Relaxed structures from a DFT study of interstitial Li at the 90° Shockley partial in Ge (Fd-3m)

They can include metastable forms and reference structures, such as a clean host or a free molecule. Learned potentials proposed many of the starting structures, and made any amorphous part.

The defect in the dipole's cell (Ge576Li, charge +1), relaxed in r2SCAN:
577
Lattice="19.6782 -19.7375 0.0104 21.9969 19.7375 -0.0297 0 0 16.0607" pbc="T T T"
Ge 20.509 -16.855 0.013
Ge 22.79 -16.016 0.013
Ge 15.739 -13.559 0.01
Ge 22.697 -13.559 0.009
Ge 18.057 -12.733 0.013
Ge 24.976 -12.693 0.006
Ge 11.009 -10.293 0.017
Ge 18.023 -10.266 0.009
Ge 24.947 -10.251 0.003
Ge 20.345 -9.449 0.007
Ge 20.373 -6.987 0.007
Ge 27.266 -6.996 -0.007
Ge 15.732 -6.158 0.002
Ge 22.698 -6.164 0.003
Ge 29.574 -6.196 0.016
Ge 8.612 -6.143 0.009
Ge 29.606 -3.751 0.021
Ge 15.833 -3.689 0.002
Ge 22.8 -3.703 0.003
Ge 3.831 -2.877 0.02
Ge 18.206 -2.878 0.001
Ge 25.132 -2.88 -0.008
Ge 18.519 -0.426 0.009
Ge 1.134 0.416 0.028
Ge 35.533 2.821 -0.005
Ge 7.674 2.918 -0.005
Ge 21.149 2.871 0
Ge 14.357 3.02 0.016
Ge 30.609 3.593 0.003
Ge 23.496 3.703 -0.002
Ge 37.833 3.713 -0.008
Ge 16.66 3.765 0.002
Ge 30.649 6.097 0.011
Ge 16.72 6.201 0.005
Ge 23.607 6.164 -0.002
Ge 32.999 6.938 -0.014
Ge 19.025 7.007 -0.002
Ge 25.948 6.976 -0.001
Ge 25.981 9.445 -0.003
Ge 12.158 9.457 -0.015
Ge 19.046 9.454 0
Ge 14.458 10.253 0.022
Ge 21.35 10.28 -0.008
Ge 28.314 10.261 0.008
Ge 21.317 12.737 -0.011
Ge 28.29 12.739 -0.005
Ge 16.718 13.508 -0.014
Ge 23.62 13.564 -0.012
Ge 23.526 16.024 -0.014
Ge 18.896 16.831 -0.016
Ge 31.918 -2.994 0.148
Ge 3.499 -0.414 0.081
Ge 7.95 0.45 0.071
Ge 14.433 12.685 0.055
Ge 13.925 0.643 0.274
Ge 32.471 -0.646 0.663
Ge 11.605 0.65 1.304
Ge 34.792 -0.626 1.724
Ge 11.043 3.002 1.84
Ge 12.198 -6.081 1.943
Ge 12.233 -3.576 1.875
Ge 24.333 0.407 1.935
Ge 8.717 7.067 1.937
Ge 17.058 -16.852 2.013
Ge 19.351 -16.01 2.023
Ge 19.238 -13.554 2.017
Ge 26.125 -13.526 1.998
Ge 14.509 -12.792 2.017
Ge 21.541 -12.73 2.015
Ge 14.502 -10.294 2.01
Ge 21.503 -10.273 2.011
Ge 28.376 -10.249 1.981
Ge 16.842 -9.462 2.019
Ge 30.69 -9.497 2.001
Ge 9.838 -9.434 2.025
Ge 23.806 -9.44 2.012
Ge 30.681 -7.078 2.007
Ge 16.874 -6.982 2.022
Ge 23.831 -6.989 2.01
Ge 9.844 -6.924 2.012
Ge 19.22 -6.17 2.017
Ge 26.141 -6.174 2.002
Ge 5.035 -3.688 2.034
Ge 19.325 -3.702 2.02
Ge 26.225 -3.722 2.004
Ge 35.218 -3.018 2.011
Ge 21.674 -2.875 2.008
Ge 28.54 -2.929 2.04
Ge 7.356 -2.826 2.043
Ge 14.678 -2.815 1.987
Ge 28.752 -0.465 1.96
Ge 21.961 -0.421 1.989
Ge 17.491 0.424 2.038
Ge 39.384 0.424 1.972
Ge 4.266 2.887 2.014
Ge 17.717 2.881 2.014
Ge 24.652 2.86 1.993
Ge 34.185 3.542 1.991
Ge 27.046 3.649 1.986
Ge 20.038 3.706 2.01
Ge 6.511 3.769 1.98
Ge 13.272 3.898 1.997
Ge 27.124 6.13 1.995
Ge 34.158 6.068 1.998
Ge 20.144 6.163 2.006
Ge 13.298 6.303 2.01
Ge 29.486 6.923 2.036
Ge 15.608 7.034 2.013
Ge 22.463 6.995 2.004
Ge 29.507 9.429 2.014
Ge 15.611 9.461 2.024
Ge 22.498 9.457 2.003
Ge 17.903 10.279 2.008
Ge 24.82 10.28 2.001
Ge 17.866 12.723 2.005
Ge 24.796 12.747 2
Ge 20.154 13.55 1.998
Ge 27.116 13.58 2.002
Ge 20.058 16 1.986
Ge 22.335 16.845 1.992
Ge 22.029 19.307 2
Ge 32.969 -6.286 2.1
Ge 15.177 -0.384 2.084
Ge 4.671 0.435 2.088
Ge 31.677 2.782 2.092
Ge 32.956 -3.862 2.156
Ge 7.086 -0.355 2.196
Ge 31.045 0.342 2.373
Ge 11.741 -0.356 3.607
Ge 35.848 0.345 3.84
Li 33.265 1.126 3.804
Ge 11.131 -2.764 3.91
Ge 38.245 -0.456 3.938
Ge 27.643 0.388 3.945
Ge 9.887 3.854 3.861
Ge 9.873 6.277 3.921
Ge 20.518 -16.85 4.031
Ge 22.796 -16.008 4.032
Ge 15.731 -13.571 4.022
Ge 22.692 -13.558 4.023
Ge 18.055 -12.746 4.023
Ge 24.98 -12.728 4.016
Ge 11.006 -10.296 4.028
Ge 18.023 -10.28 4.021
Ge 24.939 -10.285 4.015
Ge 20.345 -9.459 4.019
Ge 27.231 -9.468 3.997
Ge 13.336 -9.426 4.009
Ge 20.375 -6.998 4.018
Ge 27.231 -7.042 4.009
Ge 13.351 -6.921 3.986
Ge 29.541 -6.314 4.012
Ge 22.695 -6.168 4.016
Ge 8.682 -6.054 4.031
Ge 15.714 -6.129 4.027
Ge 29.564 -3.909 4.026
Ge 36.335 -3.773 4.042
Ge 22.796 -3.711 4.012
Ge 15.788 -3.647 4.034
Ge 8.671 -3.533 4.023
Ge 3.802 -2.888 4.031
Ge 18.182 -2.863 4.029
Ge 25.118 -2.888 4.008
Ge 3.479 -0.423 4.037
Ge 25.332 -0.431 3.986
Ge 1.154 0.426 4.011
Ge 20.87 0.417 4.033
Ge 28.148 2.816 4.036
Ge 35.527 2.849 3.986
Ge 14.293 2.908 3.981
Ge 21.162 2.872 4.013
Ge 7.622 3.017 4.014
Ge 16.605 3.712 4.017
Ge 23.51 3.7 4.002
Ge 37.85 3.699 3.99
Ge 16.697 6.165 4.019
Ge 23.619 6.167 4.005
Ge 32.995 6.931 4.016
Ge 19.007 6.983 4.012
Ge 25.963 6.982 4.001
Ge 12.16 7.071 4.014
Ge 19.036 9.435 4.01
Ge 12.152 9.49 4.021
Ge 26 9.461 4.003
Ge 14.466 10.243 4.04
Ge 21.339 10.269 4.011
Ge 28.339 10.296 4.012
Ge 21.307 12.726 4.008
Ge 28.338 12.793 4.005
Ge 16.719 13.521 4.023
Ge 23.609 13.552 4.005
Ge 23.506 16.009 3.999
Ge 18.91 16.826 3.999
Ge 18.498 -0.41 4.085
Ge 14.034 0.447 4.063
Ge 30.593 3.582 4.149
Ge 30.642 6.089 4.081
Ge 14.449 12.665 4.074
Ge 31.796 -3.019 4.176
Ge 8.05 0.629 4.3
Ge 31.206 -0.676 4.724
Ge 10.359 0.64 5.342
Ge 28.888 -0.645 5.753
Ge 10.921 2.982 5.87
Ge 17.029 -16.862 6.043
Ge 19.33 -16.024 6.038
Ge 19.227 -13.565 6.036
Ge 26.124 -13.511 6.039
Ge 14.556 -12.737 6.031
Ge 21.532 -12.741 6.033
Ge 14.528 -10.258 6.015
Ge 21.493 -10.284 6.031
Ge 28.384 -10.26 6
Ge 23.797 -9.458 6.022
Ge 30.684 -9.464 6.037
Ge 9.836 -9.441 6.038
Ge 16.862 -9.445 6.026
Ge 16.89 -6.976 6.023
Ge 23.814 -7.011 6.025
Ge 30.677 -7.044 6.044
Ge 9.844 -6.935 6.034
Ge 19.232 -6.167 6.025
Ge 26.12 -6.208 6.017
Ge 12.192 -6.089 6.01
Ge 26.176 -3.771 6.02
Ge 5.017 -3.71 6.028
Ge 19.339 -3.705 6.023
Ge 12.221 -3.586 5.985
Ge 28.48 -3.029 6.007
Ge 21.686 -2.875 6.022
Ge 35.17 -2.928 6.027
Ge 7.318 -2.822 6.02
Ge 34.902 -0.456 5.956
Ge 21.978 -0.422 6.034
Ge 24.311 0.424 6.016
Ge 39.367 0.414 5.959
Ge 4.272 2.9 6.029
Ge 17.703 2.874 6.027
Ge 24.627 2.876 6.021
Ge 13.232 3.743 5.997
Ge 20.035 3.699 6.018
Ge 26.998 3.69 6.023
Ge 34.322 3.675 6.037
Ge 6.522 3.793 6.043
Ge 13.266 6.188 6.005
Ge 20.141 6.16 6.019
Ge 27.106 6.159 6.021
Ge 34.231 6.153 6.016
Ge 8.733 7.046 5.956
Ge 15.573 6.989 6.028
Ge 22.465 6.984 6.015
Ge 15.593 9.429 6.044
Ge 22.498 9.446 6.015
Ge 29.496 9.455 6.029
Ge 17.894 10.246 6.019
Ge 24.82 10.266 6.014
Ge 17.87 12.689 6.016
Ge 24.79 12.733 6.01
Ge 20.15 13.551 6.015
Ge 27.108 13.561 6.011
Ge 20.065 16.008 6.015
Ge 22.344 16.849 6.009
Ge 22.052 19.316 5.985
Ge 32.977 -6.272 6.086
Ge 32.953 -3.849 6.138
Ge 14.633 -2.814 6.067
Ge 6.805 -0.384 6.129
Ge 4.502 0.433 6.069
Ge 17.319 0.43 6.095
Ge 31.989 2.81 6.146
Ge 29.459 6.966 6.054
Ge 14.893 -0.346 6.202
Ge 32.594 0.373 6.458
Ge 10.229 -0.389 7.62
Ge 10.851 -2.802 7.916
Ge 27.936 0.347 7.859
Ge 36.042 0.388 7.932
Ge 9.89 3.841 7.911
Ge 20.509 -16.855 8.048
Ge 22.79 -16.016 8.044
Ge 15.739 -13.559 8.045
Ge 22.697 -13.559 8.04
Ge 18.058 -12.733 8.045
Ge 24.976 -12.693 8.037
Ge 11.009 -10.292 8.047
Ge 18.023 -10.266 8.04
Ge 24.947 -10.251 8.033
Ge 13.346 -9.452 8.025
Ge 20.345 -9.449 8.038
Ge 27.249 -9.435 8.008
Ge 13.378 -6.963 8.001
Ge 20.374 -6.986 8.038
Ge 27.267 -6.996 8.025
Ge 15.732 -6.158 8.033
Ge 22.698 -6.164 8.034
Ge 29.574 -6.196 8.046
Ge 8.612 -6.143 8.04
Ge 36.325 -3.798 8.012
Ge 8.529 -3.666 8.029
Ge 15.833 -3.688 8.033
Ge 22.801 -3.703 8.034
Ge 18.205 -2.878 8.032
Ge 25.133 -2.879 8.026
Ge 18.519 -0.426 8.04
Ge 25.511 -0.435 7.959
Ge 38.344 -0.44 7.989
Ge 20.852 0.419 8.02
Ge 28.199 2.813 7.986
Ge 35.532 2.824 8.042
Ge 7.674 2.918 8.025
Ge 21.148 2.871 8.031
Ge 14.357 3.02 8.046
Ge 23.495 3.704 8.03
Ge 37.833 3.713 8.03
Ge 16.66 3.765 8.033
Ge 30.65 6.095 8.042
Ge 16.72 6.201 8.036
Ge 23.607 6.165 8.029
Ge 9.865 6.263 7.965
Ge 32.999 6.94 8.023
Ge 12.164 7.036 8.008
Ge 19.025 7.007 8.028
Ge 25.948 6.976 8.032
Ge 25.981 9.445 8.028
Ge 12.158 9.456 8.016
Ge 19.046 9.455 8.031
Ge 21.35 10.28 8.023
Ge 28.314 10.261 8.04
Ge 21.316 12.737 8.022
Ge 28.29 12.74 8.026
Ge 16.719 13.504 8.014
Ge 23.62 13.563 8.019
Ge 23.526 16.023 8.019
Ge 18.896 16.831 8.016
Ge 29.605 -3.751 8.057
Ge 3.831 -2.877 8.052
Ge 3.499 -0.414 8.113
Ge 1.134 0.416 8.066
Ge 7.951 0.45 8.102
Ge 30.609 3.591 8.078
Ge 14.457 10.253 8.052
Ge 14.432 12.685 8.086
Ge 31.918 -3 8.181
Ge 13.925 0.643 8.305
Ge 32.49 -0.669 8.736
Ge 11.605 0.649 9.334
Ge 34.804 -0.635 9.76
Ge 12.234 -3.576 9.905
Ge 11.043 3.002 9.871
Ge 19.237 -13.555 10.049
Ge 26.125 -13.527 10.029
Ge 21.54 -12.73 10.045
Ge 14.503 -10.294 10.041
Ge 21.504 -10.273 10.042
Ge 28.376 -10.25 10.012
Ge 30.69 -9.497 10.031
Ge 23.807 -9.439 10.042
Ge 30.681 -7.078 10.038
Ge 23.833 -6.988 10.041
Ge 9.844 -6.925 10.042
Ge 19.22 -6.169 10.048
Ge 26.143 -6.171 10.033
Ge 12.198 -6.081 9.974
Ge 26.232 -3.718 10.035
Ge 35.224 -3.025 10.04
Ge 21.674 -2.875 10.039
Ge 14.678 -2.815 10.017
Ge 28.802 -0.453 9.991
Ge 21.963 -0.42 10.02
Ge 24.335 0.407 9.969
Ge 39.37 0.42 10.019
Ge 4.266 2.887 10.046
Ge 17.717 2.882 10.045
Ge 24.654 2.86 10.023
Ge 34.174 3.537 10.034
Ge 27.048 3.648 10.02
Ge 20.038 3.707 10.04
Ge 6.51 3.769 10.01
Ge 13.272 3.898 10.027
Ge 27.126 6.13 10.026
Ge 34.162 6.058 10.025
Ge 20.144 6.164 10.037
Ge 13.298 6.303 10.04
Ge 15.608 7.034 10.044
Ge 22.463 6.995 10.035
Ge 8.716 7.066 9.967
Ge 29.507 9.428 10.044
Ge 22.498 9.457 10.034
Ge 17.903 10.28 10.038
Ge 24.819 10.28 10.032
Ge 17.865 12.724 10.037
Ge 24.795 12.747 10.031
Ge 20.152 13.553 10.03
Ge 27.115 13.58 10.033
Ge 20.054 16.004 10.023
Ge 22.331 16.846 10.023
Ge 22.018 19.308 10.033
Ge 17.051 -16.853 10.055
Ge 19.345 -16.012 10.055
Ge 14.507 -12.791 10.05
Ge 16.842 -9.461 10.05
Ge 9.838 -9.435 10.056
Ge 16.875 -6.981 10.052
Ge 32.969 -6.287 10.132
Ge 5.035 -3.688 10.065
Ge 19.325 -3.702 10.051
Ge 28.545 -2.915 10.073
Ge 7.356 -2.826 10.074
Ge 15.177 -0.384 10.115
Ge 4.671 0.435 10.12
Ge 17.49 0.425 10.069
Ge 31.716 2.761 10.142
Ge 29.488 6.923 10.068
Ge 15.611 9.461 10.055
Ge 32.958 -3.864 10.192
Ge 7.085 -0.355 10.228
Ge 31.094 0.357 10.444
Ge 11.741 -0.356 11.638
Ge 11.131 -2.764 11.94
Ge 35.766 0.355 11.862
Ge 9.888 3.854 11.891
Ge 24.979 -12.728 12.047
Ge 24.939 -10.285 12.045
Ge 20.345 -9.459 12.05
Ge 27.231 -9.468 12.027
Ge 13.335 -9.426 12.039
Ge 20.376 -6.998 12.049
Ge 27.232 -7.041 12.039
Ge 13.351 -6.921 12.016
Ge 29.542 -6.311 12.042
Ge 22.696 -6.167 12.046
Ge 22.798 -3.71 12.042
Ge 25.12 -2.886 12.037
Ge 25.346 -0.429 12.014
Ge 38.178 -0.44 11.967
Ge 1.149 0.425 12.042
Ge 27.66 0.382 11.968
Ge 35.492 2.825 12.01
Ge 14.293 2.908 12.011
Ge 21.162 2.872 12.044
Ge 7.622 3.017 12.044
Ge 16.605 3.712 12.048
Ge 23.511 3.7 12.032
Ge 37.813 3.688 12.02
Ge 16.697 6.165 12.05
Ge 23.62 6.167 12.036
Ge 9.873 6.277 11.951
Ge 32.998 6.928 12.042
Ge 19.006 6.985 12.043
Ge 25.964 6.981 12.031
Ge 12.16 7.071 12.044
Ge 19.035 9.436 12.041
Ge 26.001 9.461 12.034
Ge 21.338 10.27 12.042
Ge 28.339 10.295 12.042
Ge 21.306 12.727 12.039
Ge 28.338 12.792 12.035
Ge 23.608 13.553 12.036
Ge 23.504 16.01 12.03
Ge 18.903 16.846 12.029
Ge 20.516 -16.85 12.062
Ge 22.794 -16.009 12.062
Ge 15.73 -13.581 12.051
Ge 22.692 -13.559 12.054
Ge 18.051 -12.748 12.054
Ge 11.007 -10.3 12.058
Ge 18.023 -10.281 12.052
Ge 8.682 -6.055 12.061
Ge 15.714 -6.129 12.057
Ge 29.569 -3.906 12.055
Ge 36.337 -3.775 12.075
Ge 15.788 -3.647 12.064
Ge 8.671 -3.533 12.054
Ge 3.8 -2.888 12.062
Ge 18.182 -2.863 12.059
Ge 3.476 -0.424 12.067
Ge 18.499 -0.409 12.116
Ge 14.034 0.447 12.093
Ge 20.871 0.417 12.063
Ge 28.16 2.812 12.064
Ge 30.644 6.083 12.109
Ge 12.152 9.489 12.051
Ge 14.465 10.242 12.071
Ge 14.449 12.664 12.105
Ge 16.718 13.521 12.055
Ge 31.797 -3.009 12.209
Ge 30.603 3.577 12.171
Ge 8.05 0.628 12.331
Ge 31.235 -0.658 12.744
Ge 10.36 0.64 13.372
Ge 28.916 -0.65 13.774
Ge 10.922 2.982 13.9
Ge 14.528 -10.259 14.044
Ge 28.384 -10.26 14.03
Ge 26.12 -6.207 14.046
Ge 12.192 -6.09 14.04
Ge 26.178 -3.771 14.049
Ge 12.221 -3.587 14.015
Ge 28.481 -3.026 14.034
Ge 7.318 -2.823 14.05
Ge 34.894 -0.456 13.982
Ge 24.314 0.423 14.041
Ge 39.351 0.41 13.973
Ge 13.232 3.743 14.028
Ge 20.035 3.699 14.048
Ge 27.002 3.688 14.047
Ge 34.233 6.146 14.043
Ge 13.266 6.188 14.036
Ge 20.141 6.16 14.049
Ge 8.732 7.046 13.986
Ge 22.466 6.984 14.045
Ge 22.498 9.446 14.045
Ge 24.82 10.266 14.043
Ge 17.869 12.69 14.048
Ge 24.79 12.733 14.04
Ge 20.148 13.554 14.044
Ge 27.107 13.561 14.041
Ge 20.06 16.012 14.039
Ge 22.34 16.851 14.039
Ge 22.039 19.317 14.013
Ge 17.021 -16.864 14.061
Ge 19.324 -16.026 14.067
Ge 19.226 -13.566 14.065
Ge 26.123 -13.511 14.069
Ge 14.555 -12.737 14.057
Ge 21.53 -12.742 14.063
Ge 21.492 -10.285 14.06
Ge 23.796 -9.459 14.052
Ge 30.684 -9.464 14.067
Ge 9.837 -9.443 14.067
Ge 16.862 -9.445 14.056
Ge 16.891 -6.976 14.053
Ge 23.814 -7.011 14.055
Ge 30.678 -7.043 14.074
Ge 9.844 -6.936 14.065
Ge 32.976 -6.271 14.117
Ge 19.233 -6.166 14.054
Ge 5.017 -3.711 14.058
Ge 19.34 -3.705 14.053
Ge 21.687 -2.874 14.051
Ge 35.17 -2.924 14.057
Ge 14.633 -2.814 14.098
Ge 21.981 -0.422 14.063
Ge 4.502 0.433 14.097
Ge 17.319 0.43 14.125
Ge 4.272 2.9 14.058
Ge 17.703 2.874 14.058
Ge 24.63 2.875 14.051
Ge 34.317 3.671 14.052
Ge 6.522 3.793 14.073
Ge 27.107 6.158 14.05
Ge 15.573 6.989 14.058
Ge 29.461 6.965 14.079
Ge 15.593 9.429 14.075
Ge 29.497 9.454 14.059
Ge 17.894 10.248 14.051
Ge 32.954 -3.849 14.167
Ge 6.804 -0.385 14.159
Ge 14.893 -0.346 14.233
Ge 31.997 2.799 14.152
Ge 32.616 0.389 14.449
Ge 10.229 -0.389 15.65
Ge 10.851 -2.802 15.946
Ge 27.937 0.343 15.869
Ge 9.89 3.841 15.941
Ge 27.249 -9.435 16.038
Ge 13.377 -6.963 16.031
Ge 36.322 -3.793 16.042
Ge 25.511 -0.435 15.986
Ge 38.343 -0.44 16.014
Ge 20.853 0.419 16.048
Ge 36.041 0.385 15.954
Ge 28.198 2.811 16.014
Ge 9.865 6.263 15.995
Ge 12.164 7.036 16.038
Ge 13.346 -9.452 16.054
Ge 8.529 -3.667 16.059
